Relaxed structures from a DFT study of Mg on Mo's site at the 1/2⟨111⟩ edge dislocation in Mo (Im-3m)

They can include metastable forms and reference structures, such as a clean host or a free molecule. Learned potentials proposed many of the starting structures, and made any amorphous part.

The defect in the dipole's cell (MgMo608), relaxed in PBEsol with the first 430 atoms held:
609
Lattice="39.4671 0 0 0.48 30.9928 -2.5555 0 0 7.6665" pbc="T T T"
Mo 0.737 15.525 -1.279
Mo 19.166 15.548 -1.276
Mo 3.352 15.666 -1.283
Mo 16.553 15.688 -1.271
Mo 5.978 15.79 -1.285
Mo 13.926 15.808 -1.269
Mo 8.623 15.868 -1.281
Mo 11.278 15.875 -1.274
Mo 0.596 20.058 -1.292
Mo 3.249 20.169 -1.292
Mo 16.651 20.191 -1.264
Mo 5.921 20.255 -1.288
Mo 8.605 20.305 -1.281
Mo 11.294 20.31 -1.274
Mo 13.979 20.27 -1.267
Mo 39.84 24.508 -1.276
Mo 3.116 24.606 -1.279
Mo 16.776 24.633 -1.279
Mo 5.853 24.684 -1.278
Mo 8.585 24.732 -1.278
Mo 11.314 24.739 -1.277
Mo 14.043 24.704 -1.277
Mo 36.798 28.696 -1.271
Mo 39.632 28.833 -1.274
Mo 19.711 28.874 -1.284
Mo 2.982 28.958 -1.275
Mo 16.897 29.002 -1.282
Mo 5.782 29.067 -1.276
Mo 8.563 29.141 -1.276
Mo 14.105 29.103 -1.283
Mo 11.332 29.156 -1.281
Mo 7.921 9.15 -0.061
Mo 0.536 0.027 -0.001
Mo 17.433 0.123 -0.001
Mo 3.369 0.162 -0.002
Mo 6.193 0.287 -0.003
Mo 14.602 0.259 -0.001
Mo 8.998 0.365 -0.001
Mo 11.792 0.355 -0.001
Mo 26 4.092 0.002
Mo 28.751 4.053 -0.001
Mo 31.499 4.063 -0.003
Mo 34.255 4.121 -0.004
Mo 23.237 4.174 0.003
Mo 37.024 4.211 -0.005
Mo 0.342 4.321 -0.009
Mo 20.457 4.281 0.006
Mo 3.151 4.448 -0.015
Mo 17.654 4.41 0.012
Mo 6.005 4.602 -0.018
Mo 14.806 4.567 0.015
Mo 11.882 4.737 0
Mo 8.942 4.756 -0.001
Mo 26.061 8.509 -0.007
Mo 28.769 8.474 -0.003
Mo 31.477 8.481 0.001
Mo 34.185 8.527 0.005
Mo 23.36 8.578 -0.009
Mo 36.887 8.604 0.007
Mo 20.668 8.673 -0.008
Mo 39.581 8.703 0.005
Mo 2.783 8.817 0
Mo 17.996 8.785 -0.003
Mo 15.368 8.926 0.015
Mo 5.402 8.957 -0.021
Mo 10.372 9.237 0.008
Mo 36.768 13.08 0.011
Mo 20.845 13.179 -0.012
Mo 39.395 13.207 0.009
Mo 2.541 13.349 0.006
Mo 18.233 13.32 -0.008
Mo 5.145 13.5 0.004
Mo 15.631 13.474 -0.004
Mo 7.76 13.626 0.002
Mo 13.021 13.609 -0.001
Mo 10.391 13.67 0
Mo 39.271 17.75 -0.011
Mo 2.426 17.883 -0.013
Mo 5.066 17.995 -0.012
Mo 15.719 17.981 0.014
Mo 7.724 18.072 -0.007
Mo 10.396 18.096 0.002
Mo 13.065 18.064 0.01
Mo 39.064 22.264 -0.007
Mo 2.286 22.367 -0.008
Mo 15.813 22.448 0.007
Mo 4.986 22.452 -0.007
Mo 7.693 22.509 -0.004
Mo 10.401 22.529 0.001
Mo 13.109 22.507 0.004
Mo 38.8 26.642 0.008
Mo 2.124 26.756 0.004
Mo 4.898 26.854 0.002
Mo 7.657 26.924 0.001
Mo 10.407 26.95 0
Mo 13.156 26.926 -0.003
Mo 15.914 26.857 -0.004
Mo 35.763 30.797 -0.001
Mo 21.696 30.924 -0.001
Mo 38.594 30.931 -0.001
Mo 12.836 9.119 0.058
Mo 4.847 6.682 1.25
Mo 7.726 6.818 1.226
Mo 30.587 1.847 1.276
Mo 25.041 1.926 1.281
Mo 27.819 1.855 1.279
Mo 33.362 1.905 1.274
Mo 22.242 2.038 1.281
Mo 36.157 2.006 1.274
Mo 38.969 2.127 1.272
Mo 19.421 2.17 1.283
Mo 2.33 2.26 1.269
Mo 16.58 2.319 1.285
Mo 5.179 2.408 1.269
Mo 8.033 2.543 1.271
Mo 13.721 2.477 1.281
Mo 10.875 2.571 1.279
Mo 25.12 6.316 1.276
Mo 27.85 6.268 1.276
Mo 30.578 6.262 1.276
Mo 33.309 6.298 1.277
Mo 22.385 6.396 1.278
Mo 36.044 6.367 1.277
Mo 19.643 6.496 1.283
Mo 38.785 6.46 1.275
Mo 2.066 6.567 1.267
Mo 16.886 6.612 1.296
Mo 14.068 6.742 1.31
Mo 11.056 6.852 1.3
Mo 27.882 10.699 1.27
Mo 30.571 10.69 1.277
Mo 33.258 10.725 1.284
Mo 22.534 10.842 1.262
Mo 25.2 10.752 1.264
Mo 35.934 10.801 1.29
Mo 38.594 10.906 1.29
Mo 1.764 11.03 1.288
Mo 19.887 10.957 1.265
Mo 17.268 11.093 1.27
Mo 4.369 11.178 1.281
Mo 14.681 11.264 1.281
Mo 6.945 11.353 1.271
Mo 12.107 11.42 1.286
Mo 9.524 11.462 1.274
Mo 38.463 15.43 1.279
Mo 1.608 15.573 1.275
Mo 17.425 15.642 1.284
Mo 4.225 15.71 1.271
Mo 6.857 15.822 1.271
Mo 14.804 15.772 1.287
Mo 9.509 15.879 1.276
Mo 12.163 15.86 1.284
Mo 1.477 20.097 1.264
Mo 4.138 20.201 1.263
Mo 14.872 20.248 1.29
Mo 6.814 20.276 1.27
Mo 9.502 20.311 1.276
Mo 12.19 20.302 1.284
Mo 1.288 24.542 1.279
Mo 4.029 24.635 1.277
Mo 6.765 24.704 1.276
Mo 9.495 24.739 1.278
Mo 12.223 24.732 1.278
Mo 14.953 24.684 1.278
Mo 37.745 28.743 1.284
Mo 1.106 28.876 1.282
Mo 3.917 28.997 1.28
Mo 17.833 28.961 1.272
Mo 6.712 29.097 1.28
Mo 12.255 29.145 1.275
Mo 15.033 29.074 1.272
Mo 9.486 29.154 1.278
Mo 37.95 4.246 2.55
Mo 1.275 4.361 2.545
Mo 4.096 4.495 2.539
Mo 6.971 4.659 2.537
Mo 26.964 8.493 2.55
Mo 21.564 8.639 2.547
Mo 24.26 8.552 2.547
Mo 6.254 9.014 2.521
Mo 8.748 9.203 2.507
Mo 19.102 13.271 2.546
Mo 0.676 17.796 2.544
Mo 3.303 17.923 2.542
Mo 5.95 18.025 2.544
Mo 0.491 22.3 2.548
Mo 3.185 22.398 2.547
Mo 5.887 22.475 2.549
Mo 1.48 0.072 2.554
Mo 18.378 0.075 2.554
Mo 4.312 0.206 2.554
Mo 15.544 0.216 2.554
Mo 7.13 0.321 2.553
Mo 12.727 0.331 2.556
Mo 9.93 0.373 2.554
Mo 24.16 4.143 2.558
Mo 26.917 4.074 2.557
Mo 29.666 4.051 2.554
Mo 32.417 4.078 2.552
Mo 35.176 4.148 2.552
Mo 21.386 4.243 2.561
Mo 18.592 4.365 2.566
Mo 15.761 4.51 2.57
Mo 12.871 4.684 2.567
Mo 9.923 4.78 2.555
Mo 29.671 8.472 2.554
Mo 32.38 8.492 2.558
Mo 35.087 8.55 2.561
Mo 37.787 8.635 2.562
Mo 1.008 8.739 2.56
Mo 18.882 8.746 2.551
Mo 3.665 8.86 2.552
Mo 16.235 8.876 2.562
Mo 13.665 9.045 2.599
Mo 11.18 9.222 2.593
Mo 35.006 13.008 2.566
Mo 37.646 13.12 2.566
Mo 0.801 13.253 2.564
Mo 3.409 13.399 2.561
Mo 16.498 13.422 2.551
Mo 6.015 13.547 2.559
Mo 13.892 13.569 2.553
Mo 8.635 13.652 2.557
Mo 11.269 13.661 2.556
Mo 16.6 17.945 2.569
Mo 13.952 18.041 2.567
Mo 8.614 18.086 2.55
Mo 11.287 18.092 2.56
Mo 16.712 22.421 2.562
Mo 8.596 22.52 2.553
Mo 11.304 22.526 2.557
Mo 14.012 22.491 2.56
Mo 39.732 26.682 2.562
Mo 3.05 26.791 2.558
Mo 16.837 26.826 2.55
Mo 5.819 26.882 2.557
Mo 8.574 26.938 2.556
Mo 11.323 26.948 2.554
Mo 14.074 26.907 2.552
Mo 36.706 30.841 2.555
Mo 39.539 30.976 2.555
Mo 28.742 1.844 3.833
Mo 25.969 1.896 3.836
Mo 31.511 1.86 3.83
Mo 34.292 1.935 3.829
Mo 23.177 1.997 3.836
Mo 37.092 2.045 3.829
Mo 20.364 2.124 3.837
Mo 0.443 2.17 3.827
Mo 3.277 2.308 3.824
Mo 17.53 2.267 3.84
Mo 14.674 2.425 3.839
Mo 6.132 2.458 3.825
Mo 8.98 2.568 3.826
Mo 11.822 2.555 3.837
Mo 26.031 6.296 3.831
Mo 28.759 6.262 3.831
Mo 31.488 6.269 3.831
Mo 34.22 6.318 3.832
Mo 23.297 6.366 3.832
Mo 36.957 6.397 3.832
Mo 0.233 6.494 3.828
Mo 20.558 6.461 3.835
Mo 2.987 6.605 3.816
Mo 17.809 6.572 3.845
Mo 5.788 6.724 3.801
Mo 8.73 6.847 3.791
Mo 26.093 10.73 3.821
Mo 28.778 10.691 3.827
Mo 31.467 10.697 3.834
Mo 34.152 10.747 3.842
Mo 23.421 10.809 3.817
Mo 36.823 10.834 3.845
Mo 20.767 10.916 3.819
Mo 39.476 10.945 3.845
Mo 18.138 11.045 3.824
Mo 2.636 11.076 3.842
Mo 5.231 11.236 3.833
Mo 15.54 11.203 3.832
Mo 7.805 11.399 3.826
Mo 12.967 11.376 3.841
Mo 10.387 11.468 3.835
Mo 36.719 15.337 3.837
Mo 39.334 15.478 3.833
Mo 2.48 15.62 3.828
Mo 18.296 15.595 3.837
Mo 15.679 15.732 3.841
Mo 5.101 15.752 3.825
Mo 7.739 15.848 3.828
Mo 13.045 15.837 3.841
Mo 10.394 15.881 3.835
Mo 39.184 20.016 3.82
Mo 2.362 20.134 3.819
Mo 5.028 20.23 3.821
Mo 15.762 20.221 3.846
Mo 7.709 20.293 3.827
Mo 10.398 20.313 3.834
Mo 13.085 20.288 3.841
Mo 38.925 24.473 3.838
Mo 2.202 24.575 3.833
Mo 4.942 24.661 3.832
Mo 7.675 24.72 3.832
Mo 10.405 24.741 3.833
Mo 13.133 24.72 3.833
Mo 15.864 24.66 3.832
Mo 38.689 28.789 3.839
Mo 2.045 28.918 3.836
Mo 18.771 28.919 3.827
Mo 4.851 29.034 3.835
Mo 15.964 29.04 3.828
Mo 7.638 29.122 3.835
Mo 13.179 29.128 3.829
Mo 10.409 29.159 3.832
Mo 15.018 6.695 3.86
Mo 12.106 6.833 3.881
Mo 19.324 0.027 5.11
Mo 2.425 0.117 5.11
Mo 5.254 0.248 5.109
Mo 16.488 0.17 5.109
Mo 8.065 0.348 5.109
Mo 13.663 0.298 5.111
Mo 10.86 0.369 5.109
Mo 25.081 4.116 5.113
Mo 27.834 4.061 5.111
Mo 30.582 4.054 5.108
Mo 33.335 4.097 5.107
Mo 22.313 4.207 5.115
Mo 36.099 4.179 5.106
Mo 19.526 4.322 5.119
Mo 38.878 4.283 5.103
Mo 2.211 4.403 5.099
Mo 5.047 4.546 5.093
Mo 16.71 4.458 5.126
Mo 13.843 4.626 5.127
Mo 7.948 4.712 5.099
Mo 10.895 4.772 5.108
Mo 25.16 8.528 5.103
Mo 27.866 8.482 5.106
Mo 30.574 8.474 5.11
Mo 33.283 8.508 5.114
Mo 22.462 8.607 5.102
Mo 35.988 8.576 5.117
Mo 19.774 8.708 5.104
Mo 38.685 8.668 5.117
Mo 1.898 8.776 5.114
Mo 17.114 8.829 5.112
Mo 4.54 8.907 5.101
Mo 14.512 8.981 5.139
Mo 7.095 9.082 5.061
Mo 9.574 9.234 5.087
Mo 35.888 13.042 5.121
Mo 19.972 13.224 5.099
Mo 38.521 13.163 5.121
Mo 1.672 13.3 5.119
Mo 4.277 13.45 5.115
Mo 17.365 13.37 5.104
Mo 14.762 13.523 5.107
Mo 6.886 13.59 5.114
Mo 12.146 13.64 5.111
Mo 9.513 13.667 5.112
Mo 38.4 17.703 5.101
Mo 1.55 17.84 5.099
Mo 17.478 17.906 5.124
Mo 4.184 17.96 5.098
Mo 14.837 18.013 5.123
Mo 6.836 18.051 5.101
Mo 9.504 18.094 5.109
Mo 12.177 18.081 5.118
Mo 1.388 22.334 5.103
Mo 4.085 22.426 5.103
Mo 6.79 22.494 5.105
Mo 9.499 22.527 5.11
Mo 12.207 22.519 5.113
Mo 14.913 22.471 5.117
Mo 37.864 26.6 5.121
Mo 1.196 26.72 5.116
Mo 3.974 26.824 5.113
Mo 17.761 26.792 5.105
Mo 6.739 26.905 5.112
Mo 9.491 26.947 5.111
Mo 12.239 26.94 5.108
Mo 14.993 26.884 5.107
Mo 34.821 30.755 5.111
Mo 37.65 30.886 5.111
Mo 20.75 30.972 5.11
Mo 12.011 9.179 5.168
Mo 6.746 6.771 6.35
Mo 29.665 1.842 6.388
Mo 26.895 1.872 6.391
Mo 32.435 1.88 6.385
Mo 24.11 1.959 6.391
Mo 35.223 1.969 6.385
Mo 21.304 2.08 6.392
Mo 38.03 2.085 6.383
Mo 1.385 2.214 6.382
Mo 18.477 2.218 6.394
Mo 4.227 2.357 6.38
Mo 15.628 2.372 6.396
Mo 7.084 2.505 6.384
Mo 12.77 2.521 6.391
Mo 9.927 2.575 6.386
Mo 24.209 6.34 6.387
Mo 26.94 6.28 6.386
Mo 29.668 6.26 6.387
Mo 32.398 6.281 6.387
Mo 35.132 6.341 6.387
Mo 21.472 6.427 6.389
Mo 37.871 6.428 6.387
Mo 1.149 6.53 6.381
Mo 18.727 6.533 6.397
Mo 3.913 6.644 6.367
Mo 15.956 6.653 6.412
Mo 13.098 6.794 6.433
Mo 9.837 6.851 6.375
Mo 26.987 10.712 6.378
Mo 29.674 10.688 6.385
Mo 32.363 10.709 6.392
Mo 24.31 10.779 6.374
Mo 35.044 10.772 6.399
Mo 21.649 10.878 6.373
Mo 37.71 10.868 6.401
Mo 0.888 10.987 6.401
Mo 19.011 11 6.377
Mo 3.505 11.125 6.396
Mo 16.403 11.146 6.383
Mo 6.089 11.297 6.385
Mo 13.826 11.325 6.396
Mo 8.665 11.438 6.381
Mo 11.248 11.452 6.396
Mo 37.592 15.383 6.391
Mo 27.09 19.603 -1.279
Mo 29.659 19.562 -1.286
Mo 32.256 19.606 -1.265
Mo 24.521 19.784 -1.282
Mo 34.833 19.773 -1.279
Mo 37.435 19.926 -1.287
Mo 21.93 19.951 -1.274
Mo 19.302 20.082 -1.266
Mo 28.025 24.189 -1.281
Mo 25.073 24.291 -1.311
Mo 22.271 24.424 -1.297
Mo 37.088 24.399 -1.262
Mo 19.517 24.54 -1.283
Mo 28.256 28.441 -1.284
Mo 31.1 28.439 -1.273
Mo 33.947 28.549 -1.271
Mo 25.407 28.566 -1.284
Mo 22.55 28.727 -1.286
Mo 31.331 24.154 -1.219
Mo 34.289 24.279 -1.247
Mo 26.407 21.929 -0.082
Mo 28.786 12.908 -0.007
Mo 31.459 12.918 0.003
Mo 23.471 13.05 -0.017
Mo 26.121 12.959 -0.013
Mo 34.122 12.977 0.009
Mo 28.807 17.339 -0.003
Mo 26.179 17.43 -0.008
Mo 31.427 17.36 -0.001
Mo 34.053 17.459 -0.003
Mo 23.571 17.57 -0.003
Mo 36.659 17.606 -0.007
Mo 20.967 17.725 0.005
Mo 18.352 17.862 0.011
Mo 28.88 21.822 -0.029
Mo 33.806 21.994 0.032
Mo 23.835 22.116 -0.012
Mo 36.404 22.143 0.007
Mo 21.191 22.254 -0.004
Mo 18.506 22.36 0.008
Mo 30.167 26.237 0.004
Mo 27.217 26.306 -0.016
Mo 33.111 26.347 0.016
Mo 24.326 26.478 -0.021
Mo 35.983 26.51 0.016
Mo 21.488 26.632 -0.014
Mo 18.689 26.756 -0.008
Mo 30.145 30.63 -0.002
Mo 27.348 30.668 -0.001
Mo 32.946 30.684 0.002
Mo 24.532 30.781 -0.002
Mo 31.305 21.799 0.081
Mo 26.019 24.25 1.243
Mo 27.909 15.145 1.27
Mo 30.566 15.12 1.277
Mo 25.265 15.219 1.266
Mo 33.213 15.185 1.284
Mo 35.845 15.294 1.283
Mo 22.645 15.354 1.269
Mo 20.034 15.497 1.276
Mo 30.539 19.549 1.28
Mo 27.958 19.571 1.267
Mo 25.375 19.715 1.271
Mo 33.12 19.654 1.286
Mo 35.696 19.828 1.274
Mo 22.798 19.901 1.279
Mo 20.181 20.04 1.286
Mo 38.307 19.973 1.266
Mo 17.538 20.157 1.291
Mo 29.108 24.179 1.278
Mo 32.363 24.194 1.327
Mo 35.231 24.319 1.306
Mo 23.198 24.384 1.252
Mo 38.008 24.435 1.287
Mo 20.432 24.503 1.269
Mo 17.69 24.604 1.275
Mo 29.203 28.432 1.277
Mo 26.359 28.521 1.274
Mo 32.046 28.467 1.283
Mo 34.899 28.597 1.284
Mo 23.501 28.674 1.269
Mo 20.656 28.827 1.27
Mo 27.193 21.857 2.44
Mo 27.008 12.934 2.545
Mo 24.353 13.017 2.54
Mo 21.718 13.133 2.541
Mo 27.047 17.381 2.547
Mo 37.529 17.655 2.547
Mo 24.693 22.061 2.521
Mo 25.291 26.417 2.536
Mo 22.427 26.586 2.538
Mo 19.62 26.716 2.547
Mo 29.677 12.907 2.552
Mo 32.35 12.929 2.561
Mo 29.676 17.335 2.556
Mo 32.306 17.385 2.555
Mo 24.444 17.525 2.552
Mo 34.923 17.506 2.552
Mo 21.835 17.671 2.557
Mo 19.226 17.819 2.565
Mo 29.655 21.777 2.591
Mo 32.124 21.866 2.617
Mo 34.657 22.048 2.58
Mo 22.073 22.211 2.554
Mo 37.288 22.185 2.551
Mo 19.405 22.327 2.558
Mo 28.212 26.259 2.559
Mo 31.158 26.262 2.558
Mo 34.078 26.406 2.574
Mo 36.926 26.556 2.569
Mo 28.284 30.645 2.556
Mo 31.078 30.639 2.556
Mo 25.475 30.736 2.552
Mo 33.883 30.718 2.557
Mo 22.645 30.873 2.554
Mo 28.794 15.129 3.828
Mo 31.446 15.14 3.835
Mo 26.145 15.189 3.821
Mo 34.093 15.215 3.839
Mo 23.515 15.305 3.823
Mo 20.904 15.45 3.829
Mo 28.829 19.529 3.816
Mo 31.399 19.576 3.843
Mo 26.255 19.683 3.834
Mo 33.974 19.715 3.838
Mo 23.658 19.834 3.827
Mo 36.564 19.879 3.825
Mo 21.059 20 3.842
Mo 18.419 20.119 3.845
Mo 27.011 24.172 3.785
Mo 30.309 24.156 3.835
Mo 24.126 24.346 3.796
Mo 21.353 24.463 3.823
Mo 18.6 24.574 3.828
Mo 30.151 28.425 3.838
Mo 27.307 28.474 3.829
Mo 32.997 28.503 3.839
Mo 24.452 28.62 3.826
Mo 35.851 28.648 3.841
Mo 21.603 28.777 3.826
Mo 33.336 24.235 3.877
Mo 36.166 24.36 3.853
Mg 28.032 21.84 5.021
Mo 27.897 12.92 5.102
Mo 30.569 12.908 5.11
Mo 25.235 12.985 5.097
Mo 33.235 12.954 5.119
Mo 22.595 13.094 5.095
Mo 30.559 17.337 5.113
Mo 27.925 17.355 5.108
Mo 33.181 17.419 5.109
Mo 25.304 17.465 5.103
Mo 22.704 17.623 5.11
Mo 35.792 17.556 5.106
Mo 20.097 17.772 5.119
Mo 25.494 21.999 5.055
Mo 35.538 22.099 5.121
Mo 22.957 22.165 5.102
Mo 38.169 22.224 5.107
Mo 20.289 22.291 5.114
Mo 17.615 22.392 5.116
Mo 29.192 26.228 5.11
Mo 32.138 26.297 5.129
Mo 26.243 26.354 5.086
Mo 23.378 26.533 5.094
Mo 35.033 26.459 5.128
Mo 20.551 26.676 5.1
Mo 29.214 30.632 5.111
Mo 26.413 30.698 5.109
Mo 32.01 30.655 5.112
Mo 23.59 30.825 5.109
Mo 30.537 21.773 5.162
Mo 32.969 21.925 5.165
Mo 29.679 15.123 6.387
Mo 27.027 15.163 6.378
Mo 32.332 15.157 6.393
Mo 24.393 15.267 6.378
Mo 34.97 15.254 6.395
Mo 21.773 15.4 6.383
